Relaxed structures from a DFT study of Ti on Al's site at the inversion domain boundary of the type IDB* on (10-10) in AlN (P63mc)

They can include metastable forms and reference structures, such as a clean host or a free molecule. Learned potentials proposed many of the starting structures, and made any amorphous part.

A guest at one site (Al167N168Ti, charge +1), relaxed in r2SCAN:
336
Lattice="9.3213 0 0 0 9.9579 0 0 0 37.7299" pbc="T T T"
Al 3.135 9.906 0.828
Al 6.214 9.915 0.848
Al 9.293 9.906 0.828
N 3.11 3.036 0.861
N 6.214 3.034 0.864
N 9.318 3.036 0.861
Al 3.113 4.937 0.852
Al 6.214 4.935 0.853
Al 9.314 4.937 0.852
N -0.001 8.014 0.863
N 3.107 8.014 0.863
N 6.214 8.017 0.865
N 1.553 0.555 1.727
Al 1.553 2.484 1.737
Al 1.553 7.409 1.725
N 4.659 0.545 1.763
N 7.768 0.545 1.763
Al 4.663 2.45 1.753
Al 7.764 2.45 1.753
N 1.553 5.518 1.765
N 4.661 5.524 1.762
N 7.767 5.524 1.762
Al 4.664 7.419 1.752
Al 7.763 7.419 1.753
Al 4.691 9.908 3.546
Al 7.737 9.908 3.546
N 1.553 3.011 3.556
N 4.663 3.036 3.554
N 7.765 3.036 3.554
Al 1.553 4.933 3.557
Al 4.666 4.939 3.553
Al 7.762 4.939 3.553
N 1.553 8.02 3.555
N 4.66 8.014 3.555
N 7.767 8.014 3.555
Ti 1.553 9.953 3.558
N 6.214 0.549 4.458
N 3.136 0.558 4.474
N 9.291 0.558 4.474
Al 6.214 2.45 4.456
Al 3.122 2.484 4.462
Al 9.305 2.484 4.462
N 0.002 5.519 4.453
N 3.105 5.519 4.453
N 6.214 5.525 4.454
Al 3.131 7.408 4.466
Al 6.214 7.418 4.456
Al 9.296 7.408 4.466
N 3.107 3.047 6.249
N 6.214 3.046 6.244
N 9.32 3.047 6.249
N -0.001 8.024 6.244
N 3.107 8.024 6.244
N 6.214 8.026 6.243
Al 3.108 4.938 6.271
Al 6.214 4.936 6.264
Al 9.32 4.938 6.271
Al 3.115 9.906 6.307
Al 6.214 9.914 6.269
Al 9.312 9.906 6.307
N 1.553 0.544 7.121
N 4.665 0.545 7.127
N 7.762 0.545 7.127
Al 1.553 2.468 7.129
Al 4.664 2.467 7.13
Al 7.763 2.467 7.13
N 1.553 5.52 7.121
N 4.661 5.521 7.12
N 7.767 5.521 7.12
Al 1.553 7.435 7.128
Al 4.665 7.438 7.128
Al 7.762 7.438 7.128
Al 1.553 0.647 9.021
Al 4.663 0.647 9.021
Al 7.765 0.647 9.021
N 1.553 2.565 8.995
N 4.661 2.566 8.997
N 7.767 2.566 8.997
Al 1.553 5.622 9.016
Al 4.66 5.622 9.014
Al 7.767 5.622 9.014
N 1.553 7.544 8.993
N 4.66 7.543 8.994
N 7.767 7.543 8.994
N -0.001 0.057 9.869
N 3.107 0.057 9.87
N 6.214 0.057 9.873
Al -0.001 3.148 9.873
Al 3.107 3.148 9.873
Al 6.214 3.148 9.874
N 0 5.037 9.87
N 3.107 5.037 9.87
N 6.214 5.037 9.87
Al -0.001 8.125 9.872
Al 3.107 8.125 9.872
Al 6.214 8.125 9.872
Al -0.001 0.656 11.679
Al 3.107 0.656 11.679
Al 6.214 0.656 11.681
N 0 2.552 11.66
N 3.107 2.552 11.66
N 6.214 2.553 11.661
Al -0.001 5.635 11.678
Al 3.107 5.635 11.678
Al 6.214 5.635 11.678
N 0 7.532 11.66
N 3.107 7.532 11.66
N 6.214 7.532 11.66
N 1.553 0.062 12.557
N 4.66 0.062 12.558
N 7.768 0.062 12.558
Al 1.553 3.14 12.566
Al 4.66 3.14 12.566
Al 7.767 3.14 12.566
N 1.553 5.041 12.557
N 4.66 5.041 12.557
N 7.767 5.041 12.557
Al 1.553 8.119 12.565
Al 4.66 8.119 12.566
Al 7.767 8.119 12.566
Al 1.553 0.651 14.361
Al 4.66 0.651 14.361
Al 7.768 0.651 14.361
N 1.553 2.55 14.351
N 4.66 2.55 14.351
N 7.767 2.55 14.351
Al 1.553 5.63 14.361
Al 4.66 5.63 14.361
Al 7.767 5.63 14.361
N 1.553 7.529 14.351
N 4.66 7.529 14.351
N 7.767 7.529 14.351
N 0 0.06 15.247
N 3.107 0.06 15.247
N 6.214 0.06 15.247
N 0 5.039 15.247
N 3.107 5.039 15.247
N 6.214 5.039 15.247
Al 0 3.14 15.255
Al 3.107 3.14 15.255
Al 6.214 3.14 15.255
Al 0 8.119 15.255
Al 3.107 8.119 15.255
Al 6.214 8.119 15.255
Al 0 0.65 17.047
Al 3.107 0.65 17.047
Al 6.214 0.65 17.047
N 0 2.549 17.041
N 3.107 2.549 17.041
N 6.214 2.549 17.041
Al 0 5.629 17.047
Al 3.107 5.629 17.047
Al 6.214 5.629 17.047
N 0 7.528 17.041
N 3.107 7.528 17.041
N 6.214 7.528 17.041
N 1.553 0.06 17.937
N 4.66 0.06 17.937
N 7.767 0.06 17.937
Al 1.553 3.139 17.942
Al 4.66 3.139 17.942
Al 7.767 3.139 17.942
N 1.553 5.039 17.937
N 4.66 5.039 17.937
N 7.767 5.039 17.937
Al 1.553 8.118 17.942
Al 4.66 8.118 17.942
Al 7.767 8.118 17.942
Al 1.553 0.65 19.735
Al 4.66 0.65 19.735
Al 7.767 0.65 19.735
N 1.553 2.55 19.732
N 4.66 2.55 19.731
N 7.767 2.55 19.731
Al 1.553 5.629 19.735
Al 4.66 5.629 19.735
Al 7.767 5.629 19.735
N 1.553 7.529 19.731
N 4.66 7.529 19.731
N 7.767 7.529 19.731
N 0 0.061 20.627
N 3.107 0.061 20.627
N 6.214 0.061 20.627
Al 0 3.14 20.629
Al 3.107 3.14 20.629
Al 6.214 3.14 20.629
N 0 5.04 20.627
N 3.107 5.04 20.627
N 6.214 5.04 20.627
Al 0 8.119 20.629
Al 3.107 8.119 20.629
Al 6.214 8.119 20.629
Al 0 0.65 22.423
Al 3.107 0.65 22.423
Al 6.214 0.65 22.423
N 0 2.551 22.422
N 3.107 2.551 22.422
N 6.214 2.551 22.422
Al 0 5.629 22.423
Al 3.107 5.629 22.423
Al 6.214 5.629 22.423
N 0 7.53 22.422
N 3.107 7.53 22.422
N 6.214 7.53 22.422
N 1.553 0.062 23.317
N 4.66 0.062 23.318
N 7.767 0.062 23.318
Al 1.553 3.144 23.311
Al 4.66 3.144 23.311
Al 7.767 3.144 23.311
N 1.553 5.041 23.318
N 4.66 5.041 23.318
N 7.767 5.041 23.318
Al 1.553 8.123 23.311
Al 4.66 8.123 23.311
Al 7.767 8.123 23.311
Al 1.553 0.657 25.115
Al 4.66 0.657 25.115
Al 7.767 0.657 25.115
N 1.553 2.546 25.109
N 4.66 2.546 25.109
N 7.767 2.546 25.109
Al 1.553 5.636 25.115
Al 4.66 5.636 25.115
Al 7.767 5.636 25.115
N 1.553 7.525 25.109
N 4.66 7.525 25.109
N 7.767 7.525 25.109
N 0 0.074 25.981
N 3.107 0.074 25.981
N 6.214 0.074 25.981
Al 0 3.133 25.973
Al 3.107 3.133 25.973
Al 6.214 3.133 25.973
N 0 5.053 25.982
N 3.107 5.053 25.982
N 6.214 5.053 25.982
Al 0 8.112 25.973
Al 3.107 8.112 25.973
Al 6.214 8.112 25.973
N 0 3.036 27.857
N 3.107 3.036 27.857
N 6.214 3.036 27.857
Al 0 4.956 27.857
Al 3.107 4.956 27.857
Al 6.214 4.956 27.857
N 0 8.015 27.857
N 3.107 8.015 27.857
N 6.214 8.015 27.857
Al 0 9.935 27.856
Al 3.107 9.935 27.856
Al 6.214 9.935 27.856
N 1.553 0.563 28.73
N 4.66 0.563 28.73
N 7.768 0.563 28.73
Al 1.553 2.452 28.714
Al 4.66 2.452 28.714
Al 7.768 2.452 28.714
N 1.553 5.542 28.731
N 4.66 5.542 28.731
N 7.768 5.542 28.731
Al 1.553 7.431 28.714
Al 4.66 7.431 28.714
Al 7.768 7.431 28.714
N 1.553 3.044 30.522
N 4.66 3.044 30.522
N 7.768 3.044 30.522
Al 1.553 4.941 30.519
Al 4.66 4.941 30.518
Al 7.768 4.941 30.518
N 1.553 8.023 30.522
N 4.66 8.023 30.522
N 7.768 8.023 30.522
Al 1.553 9.92 30.518
Al 4.66 9.92 30.517
Al 7.768 9.92 30.517
N 0 0.554 31.417
N 3.107 0.554 31.417
N 6.214 0.555 31.416
Al 0 2.455 31.406
Al 3.107 2.455 31.406
Al 6.214 2.455 31.406
N 0 5.533 31.418
N 3.107 5.533 31.418
N 6.214 5.533 31.418
Al 0 7.434 31.407
Al 3.107 7.434 31.407
Al 6.214 7.434 31.406
N 0 3.042 33.212
N 3.107 3.042 33.212
N 6.214 3.043 33.211
Al 0 4.941 33.202
Al 3.107 4.941 33.202
Al 6.214 4.942 33.201
N 0 8.021 33.213
N 3.107 8.021 33.213
N 6.214 8.021 33.212
Al 0 9.92 33.2
Al 3.107 9.92 33.2
Al 6.214 9.92 33.198
N 1.553 0.552 34.107
N 4.661 0.552 34.106
N 7.767 0.552 34.106
Al 1.553 2.452 34.095
Al 4.661 2.452 34.095
Al 7.767 2.452 34.095
N 1.553 5.53 34.109
N 4.66 5.531 34.109
N 7.767 5.531 34.109
Al 1.553 7.43 34.095
Al 4.661 7.43 34.095
Al 7.767 7.43 34.095
N 1.553 3.038 35.903
N 4.661 3.039 35.902
N 7.767 3.039 35.902
Al 1.553 4.938 35.89
Al 4.662 4.939 35.89
Al 7.766 4.939 35.89
N 1.553 8.018 35.903
N 4.661 8.018 35.903
N 7.767 8.018 35.903
Al 1.553 9.916 35.885
Al 4.664 9.917 35.883
Al 7.763 9.917 35.883
N 3.109 0.549 36.793
N 6.214 0.549 36.799
N 9.319 0.549 36.793
Al 6.214 2.45 36.787
Al 3.108 2.451 36.782
Al 9.319 2.451 36.782
N 0 5.527 36.8
N 3.107 5.527 36.8
N 6.214 5.527 36.801
Al 3.108 7.424 36.781
Al 6.214 7.426 36.787
Al 9.319 7.424 36.781

A guest at one site (Al167N168Ti, charge +1), relaxed in r2SCAN:
336
Lattice="9.3213 0 0 0 9.9579 0 0 0 37.7299" pbc="T T T"
N 0 3.008 0.865
N 3.109 3.033 0.863
N 6.211 3.033 0.863
Al -0.001 4.929 0.865
Al 3.112 4.935 0.861
Al 6.208 4.935 0.861
N 0 8.019 0.865
N 3.107 8.011 0.865
N 6.214 8.011 0.865
Ti -0.001 9.95 0.866
Al 3.137 9.904 0.854
Al 6.183 9.904 0.854
N 4.66 0.546 1.768
N 1.583 0.554 1.783
N 7.737 0.554 1.783
Al 4.66 2.449 1.77
Al 1.569 2.483 1.776
Al 7.752 2.483 1.776
N 1.551 5.516 1.762
N 4.66 5.522 1.764
N 7.769 5.516 1.762
Al 1.578 7.408 1.781
Al 4.66 7.417 1.771
Al 7.742 7.408 1.781
N 1.554 3.036 3.561
N 4.66 3.035 3.557
N 7.767 3.036 3.561
Al 1.554 4.939 3.575
Al 4.66 4.937 3.568
Al 7.767 4.939 3.575
N 1.554 8.014 3.557
N 4.66 8.015 3.556
N 7.767 8.014 3.557
Al 1.562 9.908 3.608
Al 4.66 9.915 3.573
Al 7.758 9.908 3.608
N 0 0.548 4.456
N 3.111 0.55 4.462
N 6.209 0.55 4.462
Al 0 2.449 4.465
Al 3.111 2.449 4.465
Al 6.21 2.449 4.465
N 0 5.526 4.455
N 3.107 5.527 4.454
N 6.213 5.527 4.454
Al 0 7.419 4.465
Al 3.112 7.421 4.465
Al 6.209 7.421 4.465
N 0 3.048 6.246
N 3.107 3.05 6.247
N 6.213 3.05 6.247
N 0 8.029 6.244
N 3.107 8.028 6.246
N 6.214 8.028 6.246
Al 0 4.938 6.271
Al 3.107 4.939 6.27
Al 6.213 4.939 6.27
Al 0 9.917 6.278
Al 3.109 9.917 6.278
Al 6.211 9.917 6.278
N 1.554 0.546 7.121
N 4.66 0.547 7.125
N 7.767 0.546 7.121
Al 1.554 2.467 7.128
Al 4.66 2.467 7.129
Al 7.767 2.467 7.128
N 1.553 5.524 7.12
N 4.66 5.525 7.121
N 7.767 5.524 7.12
Al 1.553 7.443 7.127
Al 4.66 7.443 7.128
Al 7.767 7.443 7.127
Al 1.553 0.646 9.014
Al 4.66 0.646 9.016
Al 7.767 0.646 9.014
N 1.553 2.566 8.996
N 4.66 2.567 8.997
N 7.767 2.566 8.996
Al 1.553 5.624 9.012
Al 4.66 5.624 9.013
Al 7.767 5.624 9.012
N 1.553 7.545 8.995
N 4.66 7.545 8.996
N 7.767 7.545 8.995
N 0 0.058 9.869
N 3.106 0.058 9.87
N 6.214 0.058 9.87
Al 0 3.148 9.87
Al 3.106 3.148 9.871
Al 6.214 3.148 9.871
N 0 5.038 9.869
N 3.106 5.038 9.869
N 6.214 5.038 9.869
Al 0 8.127 9.87
Al 3.107 8.127 9.87
Al 6.214 8.127 9.87
Al -0.001 0.657 11.675
Al 3.106 0.657 11.676
Al 6.214 0.657 11.676
N -0.001 2.554 11.66
N 3.106 2.554 11.661
N 6.214 2.554 11.661
Al -0.001 5.636 11.675
Al 3.107 5.636 11.675
Al 6.214 5.636 11.675
N -0.001 7.533 11.66
N 3.107 7.533 11.66
N 6.214 7.533 11.66
N 1.553 0.063 12.557
N 4.66 0.063 12.557
N 7.767 0.063 12.557
Al 1.553 3.141 12.563
Al 4.66 3.141 12.563
Al 7.767 3.141 12.563
N 1.553 5.042 12.557
N 4.66 5.042 12.557
N 7.767 5.042 12.557
Al 1.553 8.12 12.563
Al 4.66 8.12 12.563
Al 7.767 8.12 12.563
Al 1.553 0.652 14.358
Al 4.66 0.652 14.358
Al 7.767 0.652 14.358
N 1.553 2.552 14.351
N 4.66 2.552 14.351
N 7.767 2.552 14.351
Al 1.553 5.631 14.357
Al 4.66 5.631 14.357
Al 7.767 5.631 14.357
N 1.553 7.531 14.351
N 4.66 7.531 14.351
N 7.767 7.531 14.351
N -0.001 0.062 15.247
N 3.106 0.062 15.247
N 6.214 0.062 15.247
N -0.001 5.041 15.247
N 3.106 5.041 15.247
N 6.214 5.041 15.247
Al -0.001 3.141 15.252
Al 3.106 3.141 15.251
Al 6.214 3.141 15.251
Al -0.001 8.12 15.251
Al 3.106 8.12 15.251
Al 6.214 8.12 15.251
Al -0.001 0.651 17.044
Al 3.106 0.651 17.044
Al 6.213 0.651 17.044
N -0.001 2.551 17.041
N 3.106 2.551 17.041
N 6.213 2.551 17.041
Al -0.001 5.63 17.044
Al 3.106 5.63 17.044
Al 6.213 5.63 17.044
N -0.001 7.53 17.041
N 3.106 7.53 17.041
N 6.213 7.53 17.041
N 1.553 0.061 17.937
N 4.66 0.061 17.937
N 7.767 0.061 17.937
Al 1.553 3.141 17.939
Al 4.66 3.141 17.939
Al 7.767 3.141 17.939
N 1.553 5.04 17.937
N 4.66 5.04 17.937
N 7.767 5.04 17.937
Al 1.553 8.12 17.939
Al 4.66 8.119 17.939
Al 7.767 8.119 17.939
Al 1.553 0.651 19.731
Al 4.66 0.651 19.731
Al 7.767 0.651 19.731
N 1.553 2.551 19.731
N 4.66 2.551 19.731
N 7.767 2.551 19.731
Al 1.553 5.63 19.731
Al 4.66 5.63 19.731
Al 7.767 5.63 19.731
N 1.553 7.53 19.731
N 4.66 7.53 19.731
N 7.767 7.53 19.731
N -0.001 0.062 20.627
N 3.106 0.062 20.627
N 6.213 0.062 20.627
Al -0.001 3.142 20.625
Al 3.106 3.142 20.625
Al 6.213 3.142 20.625
N -0.001 5.041 20.627
N 3.106 5.041 20.627
N 6.213 5.041 20.627
Al -0.001 8.12 20.625
Al 3.106 8.12 20.625
Al 6.213 8.12 20.625
Al -0.001 0.651 22.419
Al 3.106 0.651 22.419
Al 6.213 0.651 22.419
N -0.001 2.552 22.421
N 3.106 2.552 22.421
N 6.213 2.552 22.421
Al -0.001 5.63 22.42
Al 3.106 5.63 22.42
Al 6.213 5.63 22.42
N -0.001 7.531 22.421
N 3.106 7.531 22.421
N 6.213 7.531 22.421
N 1.553 0.064 23.317
N 4.66 0.064 23.317
N 7.767 0.064 23.317
Al 1.553 3.146 23.308
Al 4.66 3.146 23.308
Al 7.767 3.146 23.308
N 1.553 5.043 23.317
N 4.66 5.043 23.317
N 7.767 5.043 23.317
Al 1.553 8.125 23.308
Al 4.66 8.125 23.308
Al 7.767 8.125 23.308
Al 1.553 0.658 25.112
Al 4.66 0.658 25.112
Al 7.767 0.658 25.112
N 1.553 2.548 25.108
N 4.66 2.548 25.108
N 7.767 2.548 25.108
Al 1.553 5.637 25.112
Al 4.66 5.637 25.112
Al 7.767 5.637 25.112
N 1.553 7.527 25.108
N 4.66 7.527 25.108
N 7.767 7.527 25.108
N 3.106 0.076 25.981
N 6.213 0.076 25.981
N 9.32 0.076 25.981
Al -0.001 3.134 25.969
Al 3.106 3.134 25.969
Al 6.213 3.134 25.969
N 3.106 5.055 25.981
N 6.213 5.055 25.981
N 9.32 5.055 25.982
Al -0.001 8.113 25.969
Al 3.106 8.113 25.969
Al 6.213 8.113 25.969
N -0.001 3.037 27.857
N 3.106 3.037 27.857
N 6.213 3.037 27.857
Al -0.001 4.957 27.854
Al 3.106 4.957 27.854
Al 6.213 4.957 27.854
N -0.001 8.016 27.857
N 3.106 8.016 27.857
N 6.213 8.016 27.857
Al -0.001 9.936 27.853
Al 3.106 9.936 27.853
Al 6.213 9.936 27.853
N 1.553 0.563 28.73
N 4.66 0.563 28.729
N 7.767 0.563 28.73
Al 1.553 2.452 28.71
Al 4.66 2.453 28.71
Al 7.767 2.452 28.71
N 1.553 5.541 28.731
N 4.66 5.542 28.731
N 7.767 5.541 28.731
Al 1.553 7.431 28.71
Al 4.66 7.431 28.71
Al 7.767 7.431 28.71
N 1.553 3.042 30.522
N 4.66 3.043 30.521
N 7.767 3.042 30.522
Al 1.553 4.939 30.516
Al 4.66 4.94 30.515
Al 7.767 4.939 30.516
N 1.553 8.021 30.522
N 4.66 8.022 30.521
N 7.767 8.021 30.522
Al 1.553 9.918 30.514
Al 4.66 9.918 30.512
Al 7.767 9.918 30.514
N -0.001 0.552 31.416
N 3.107 0.552 31.415
N 6.213 0.552 31.415
Al -0.001 2.453 31.403
Al 3.107 2.454 31.403
Al 6.213 2.454 31.403
N -0.001 5.531 31.419
N 3.106 5.531 31.419
N 6.213 5.531 31.418
Al -0.001 7.431 31.403
Al 3.107 7.431 31.403
Al 6.213 7.431 31.403
N -0.001 3.037 33.212
N 3.107 3.038 33.211
N 6.213 3.038 33.211
Al -0.001 4.937 33.2
Al 3.108 4.938 33.2
Al 6.212 4.938 33.2
N -0.001 8.017 33.213
N 3.107 8.018 33.212
N 6.213 8.018 33.212
Al -0.001 9.915 33.195
Al 3.11 9.916 33.193
Al 6.21 9.916 33.193
N 1.555 0.548 34.102
N 4.66 0.548 34.108
N 7.765 0.548 34.102
Al 1.555 2.45 34.091
Al 4.66 2.449 34.096
Al 7.765 2.45 34.091
N 1.553 5.525 34.11
N 4.66 5.526 34.11
N 7.767 5.525 34.11
Al 1.555 7.423 34.09
Al 4.66 7.425 34.097
Al 7.765 7.423 34.09
N 1.556 3.034 35.901
N 4.66 3.033 35.903
N 7.764 3.034 35.901
Al 1.559 4.936 35.891
Al 4.66 4.933 35.893
Al 7.761 4.936 35.891
N 1.553 8.012 35.903
N 4.66 8.015 35.904
N 7.767 8.012 35.903
Al 1.582 9.904 35.867
Al 4.66 9.913 35.887
Al 7.738 9.904 35.867
N 3.106 0.543 36.802
N 6.214 0.543 36.802
N -0.001 0.553 36.766
Al 3.11 2.448 36.793
Al 6.21 2.448 36.793
Al -0.001 2.482 36.777
N -0.001 5.516 36.804
N 3.107 5.522 36.802
N 6.213 5.522 36.802
Al -0.001 7.408 36.765
Al 3.111 7.417 36.793
Al 6.21 7.418 36.793

A guest at one site (Al167N168Ti, charge +1), relaxed in r2SCAN:
336
Lattice="9.3213 0 0 0 9.9579 0 0 0 37.7299" pbc="T T T"
N 0 3.041 0.864
N 3.107 3.041 0.864
N 6.214 3.041 0.864
Al 0 4.94 0.861
Al 3.107 4.94 0.861
Al 6.214 4.94 0.861
N 0 8.02 0.864
N 3.107 8.02 0.864
N 6.214 8.02 0.864
Al 0 9.919 0.861
Al 3.107 9.919 0.861
Al 6.214 9.919 0.861
N 1.553 0.551 1.76
N 4.661 0.551 1.76
N 7.768 0.551 1.76
Al 1.553 2.45 1.755
Al 4.661 2.45 1.755
Al 7.768 2.45 1.755
N 1.553 5.53 1.76
N 4.661 5.53 1.76
N 7.768 5.53 1.76
Al 1.553 7.429 1.755
Al 4.661 7.429 1.755
Al 7.768 7.429 1.755
Al 1.553 4.94 3.55
Al 4.661 4.94 3.55
Al 7.768 4.94 3.55
Al 1.553 9.919 3.549
Al 4.661 9.919 3.549
Al 7.768 9.919 3.549
N 1.553 3.039 3.554
N 4.661 3.039 3.554
N 7.768 3.039 3.554
N 1.553 8.018 3.554
N 4.661 8.018 3.554
N 7.768 8.018 3.554
N 0 0.549 4.45
N 3.107 0.549 4.45
N 6.214 0.549 4.45
Al 0 2.446 4.438
Al 3.107 2.446 4.437
Al 6.214 2.446 4.437
Al 0 7.425 4.438
Al 3.107 7.425 4.438
Al 6.214 7.425 4.438
N 0 5.528 4.45
N 3.107 5.528 4.45
N 6.214 5.528 4.45
N 0 3.044 6.241
N 3.107 3.044 6.241
N 6.214 3.044 6.241
Al 0 4.934 6.242
Al 3.107 4.934 6.242
Al 6.214 4.934 6.242
N 0 8.023 6.241
N 3.107 8.023 6.241
N 6.214 8.023 6.241
Al 0 9.912 6.242
Al 3.107 9.912 6.241
Al 6.214 9.912 6.241
N 1.554 0.537 7.114
N 4.661 0.537 7.113
N 7.768 0.537 7.114
Al 1.554 2.458 7.099
Al 4.661 2.458 7.099
Al 7.768 2.458 7.099
N 1.554 5.515 7.115
N 4.661 5.515 7.115
N 7.768 5.515 7.115
Al 1.554 7.436 7.1
Al 4.661 7.436 7.099
Al 7.768 7.436 7.1
Al 1.554 0.636 8.983
Al 4.661 0.635 8.981
Al 7.768 0.636 8.983
N 1.554 2.555 8.99
N 4.661 2.555 8.989
N 7.768 2.555 8.99
Al 1.554 5.615 8.985
Al 4.661 5.614 8.985
Al 7.768 5.615 8.985
N 1.554 7.535 8.99
N 4.661 7.534 8.989
N 7.768 7.535 8.99
Al 0 3.141 9.84
Al 3.108 3.141 9.84
Al 6.214 3.141 9.84
Al 0 8.119 9.84
Al 3.108 8.119 9.84
Al 6.214 8.119 9.84
N 0 0.051 9.863
N 3.108 0.051 9.861
N 6.214 0.051 9.861
N 0 5.031 9.865
N 3.107 5.031 9.865
N 6.214 5.03 9.865
Al 0 0.656 11.642
Al 3.111 0.655 11.641
Al 6.21 0.655 11.641
Al 0 5.634 11.648
Al 3.109 5.634 11.648
Al 6.213 5.634 11.648
N 0 2.552 11.656
N 3.108 2.552 11.655
N 6.213 2.552 11.655
N 0 7.532 11.656
N 3.108 7.531 11.654
N 6.213 7.531 11.654
N 1.556 0.063 12.545
N 7.766 0.063 12.545
Al 1.555 3.146 12.531
Al 4.661 3.143 12.538
Al 7.766 3.145 12.531
Al 1.555 8.118 12.533
Al 4.661 8.12 12.537
Al 7.766 8.118 12.533
N 4.661 0.064 12.551
N 1.554 5.044 12.553
N 4.661 5.043 12.553
N 7.768 5.044 12.553
Al 1.582 0.666 14.31
Al 4.661 0.658 14.331
Al 7.739 0.666 14.31
N 1.554 2.558 14.346
N 4.661 2.556 14.347
N 7.767 2.558 14.346
Al 1.56 5.635 14.335
Al 4.661 5.637 14.336
Al 7.761 5.635 14.335
N 1.557 7.536 14.344
N 4.661 7.538 14.346
N 7.765 7.536 14.344
N 0 0.06 15.209
N 3.106 0.07 15.246
N 6.215 0.07 15.246
Al 0 3.163 15.208
Al 3.111 3.153 15.236
Al 6.21 3.153 15.236
N 3.108 5.049 15.245
N 6.214 5.049 15.245
N 0 5.055 15.248
Al 0 8.088 15.22
Al 3.11 8.123 15.236
Al 6.211 8.123 15.236
Ti 0 0.622 17.038
Al 3.138 0.668 17.027
Al 6.183 0.668 17.027
N 0 2.553 17.038
N 3.107 2.56 17.038
N 6.214 2.56 17.038
Al 0 5.642 17.038
Al 3.113 5.637 17.034
Al 6.209 5.637 17.034
N 3.11 7.538 17.036
N 6.212 7.538 17.036
N 0 7.564 17.038
N 4.661 0.068 17.941
Al 4.661 3.154 17.945
N 4.661 5.05 17.937
N 1.551 5.056 17.936
N 7.77 5.056 17.936
Al 1.569 8.089 17.95
Al 4.661 8.123 17.943
Al 7.752 8.089 17.95
N 1.584 0.06 17.956
N 7.738 0.06 17.956
Al 1.579 3.164 17.955
Al 7.743 3.164 17.955
Al 4.661 0.659 19.745
N 1.554 2.559 19.731
N 4.661 2.558 19.73
N 7.767 2.559 19.731
Al 1.554 5.635 19.747
Al 4.661 5.637 19.74
Al 7.767 5.635 19.747
N 1.554 7.537 19.734
N 4.661 7.538 19.73
N 7.767 7.537 19.734
Al 1.563 0.666 19.78
Al 7.759 0.666 19.78
N 0 0.067 20.629
N 3.112 0.066 20.635
N 6.21 0.066 20.635
Al 3.112 3.15 20.643
Al 6.209 3.15 20.643
Al 0 3.151 20.643
N 0 5.047 20.629
N 3.108 5.046 20.628
N 6.214 5.046 20.628
Al 0 8.122 20.643
Al 3.111 8.122 20.643
Al 6.21 8.122 20.643
Al 0 0.652 22.446
Al 3.11 0.652 22.445
Al 6.211 0.652 22.445
N 0 2.552 22.421
N 3.107 2.552 22.423
N 6.214 2.552 22.423
Al 0 5.631 22.439
Al 3.108 5.631 22.438
Al 6.214 5.631 22.438
N 0 7.533 22.423
N 3.107 7.531 22.424
N 6.214 7.531 22.424
N 1.554 0.061 23.32
N 4.661 0.06 23.324
N 7.767 0.061 23.32
Al 1.554 3.145 23.327
Al 4.661 3.145 23.328
Al 7.767 3.145 23.327
N 1.554 5.041 23.319
N 4.661 5.041 23.319
N 7.768 5.041 23.319
Al 1.554 8.122 23.328
Al 4.661 8.121 23.329
Al 7.767 8.122 23.328
Al 1.554 0.651 25.134
Al 4.661 0.651 25.136
Al 7.768 0.651 25.134
N 1.553 2.541 25.11
N 4.661 2.54 25.111
N 7.768 2.541 25.11
Al 1.554 5.63 25.132
Al 4.661 5.63 25.133
Al 7.768 5.63 25.132
N 1.554 7.52 25.111
N 4.661 7.519 25.112
N 7.768 7.52 25.111
N 0 0.066 25.985
N 3.107 0.066 25.985
N 6.215 0.066 25.985
Al 0 3.125 25.989
Al 3.107 3.125 25.989
Al 6.214 3.125 25.989
N 0 5.045 25.984
N 3.107 5.045 25.984
N 6.214 5.045 25.984
Al 0 8.104 25.989
Al 3.107 8.104 25.99
Al 6.214 8.104 25.99
N 0 3.026 27.859
N 3.107 3.026 27.86
N 6.214 3.026 27.86
Al 0 4.947 27.874
Al 3.107 4.947 27.874
Al 6.214 4.947 27.874
N 0 8.005 27.86
N 3.107 8.005 27.86
N 6.214 8.005 27.86
Al 0 9.926 27.874
Al 3.107 9.925 27.875
Al 6.214 9.925 27.875
N 1.553 0.554 28.733
N 4.661 0.554 28.733
N 7.768 0.554 28.733
Al 1.553 2.444 28.731
Al 4.661 2.444 28.731
Al 7.768 2.444 28.731
N 1.553 5.533 28.733
N 4.661 5.533 28.733
N 7.768 5.533 28.733
Al 1.553 7.423 28.731
Al 4.661 7.423 28.731
Al 7.768 7.423 28.731
N 1.553 3.038 30.524
N 4.661 3.038 30.524
N 7.768 3.038 30.524
Al 1.553 4.935 30.536
Al 4.661 4.935 30.536
Al 7.768 4.935 30.536
N 1.553 8.017 30.524
N 4.661 8.017 30.524
N 7.768 8.017 30.524
Al 1.553 9.914 30.536
Al 4.661 9.914 30.536
Al 7.768 9.914 30.536
N 0 0.55 31.42
N 3.107 0.55 31.42
N 6.214 0.55 31.42
Al 0 2.451 31.423
Al 3.107 2.45 31.423
Al 6.214 2.45 31.423
N 0 5.529 31.42
N 3.107 5.529 31.42
N 6.214 5.529 31.42
Al 0 7.429 31.424
Al 3.107 7.429 31.424
Al 6.214 7.429 31.424
N 0 3.04 33.214
N 3.107 3.04 33.214
N 6.214 3.04 33.214
Al 0 4.939 33.218
Al 3.107 4.939 33.218
Al 6.214 4.939 33.218
N 0 8.019 33.214
N 3.107 8.019 33.214
N 6.214 8.019 33.214
Al 0 9.918 33.218
Al 3.107 9.918 33.218
Al 6.214 9.918 33.218
N 1.553 0.551 34.11
N 4.661 0.551 34.11
N 7.768 0.551 34.11
Al 1.553 2.451 34.112
Al 4.661 2.451 34.112
Al 7.768 2.451 34.112
N 1.553 5.53 34.11
N 4.661 5.53 34.11
N 7.768 5.53 34.11
Al 1.553 7.43 34.112
Al 4.661 7.43 34.112
Al 7.768 7.43 34.112
N 1.554 3.041 35.904
N 4.661 3.041 35.904
N 7.768 3.041 35.904
Al 1.554 4.941 35.904
Al 4.661 4.941 35.904
Al 7.768 4.941 35.904
N 1.554 8.02 35.904
N 4.661 8.02 35.904
N 7.768 8.02 35.904
Al 1.554 9.92 35.904
Al 4.661 9.92 35.904
Al 7.768 9.92 35.904
N 0 0.552 36.8
N 3.107 0.552 36.8
N 6.214 0.552 36.8
Al 0 2.451 36.799
Al 3.107 2.451 36.799
Al 6.214 2.451 36.799
N 0 5.53 36.8
N 3.107 5.53 36.8
N 6.214 5.53 36.8
Al 0 7.43 36.799
Al 3.107 7.43 36.799
Al 6.214 7.43 36.799
